Relaxed point defects in TiCoSb (Pnma)

Each is one defect in a periodic cell, named by the atoms that it adds and removes. Nearby atoms may have rearranged, and its site needn't be the most stable one. Unless it was free, the lattice is the bulk crystal's, which may come from another functional.

One interstitial H atom (Co16HSb16Ti16, net moment 0.3 μB), relaxed in r2SCAN with the lattice free:
49
Lattice="0.0026 8.1712 0.028 6.6467 20.405 -7.1931 0.0354 20.3779 -14.4303" pbc="T T T"
Co 5.855 35.676 -18.498
Co 5.857 39.761 -18.511
Sb 4.966 33.623 -17.307
Sb 4.971 37.727 -17.285
Ti 3.212 31.593 -16.457
Ti 3.274 35.682 -16.374
Ti 6.587 35.671 -16.016
Ti 6.605 39.759 -16.001
Sb 1.668 29.572 -15.105
Sb 1.644 25.568 -14.981
Co 4.166 29.582 -14.903
Co 4.128 33.67 -14.91
Co 2.535 31.629 -13.891
Co 2.567 27.592 -13.843
Sb 5.044 27.519 -13.721
Sb 5.041 31.627 -13.713
Ti 0.125 21.394 -12.799
Ti 0.063 25.473 -12.731
Ti 3.435 25.487 -12.389
Ti 3.431 29.578 -12.405
Sb 1.726 19.358 -11.486
Sb 1.725 23.439 -11.499
Co 5.849 27.533 -11.297
Co 5.873 31.619 -11.311
Co 0.833 17.305 -10.308
Co 0.831 21.401 -10.292
Sb 5.008 25.472 -10.088
Sb 4.989 29.596 -10.088
Ti 3.308 19.356 -9.201
Ti 3.264 23.453 -9.18
Ti 6.58 27.553 -8.802
Ti 6.565 23.441 -8.733
Sb 1.647 17.305 -7.903
Sb 1.649 21.407 -7.887
Co 4.157 17.31 -7.71
Co 4.148 21.417 -7.712
Co 2.565 19.352 -6.768
Co 2.524 15.271 -6.687
Sb 5.042 19.376 -6.508
Sb 5.019 23.437 -6.453
Ti 0.078 9.134 -5.616
Ti 0.096 13.262 -5.595
Ti 3.411 13.224 -5.203
Ti 3.436 17.303 -5.203
Sb 1.702 11.163 -4.455
Sb 1.71 15.273 -4.274
Co 0.854 9.168 -3.117
Co 0.885 13.2 -3.055
H 1.453 11.883 -2.276
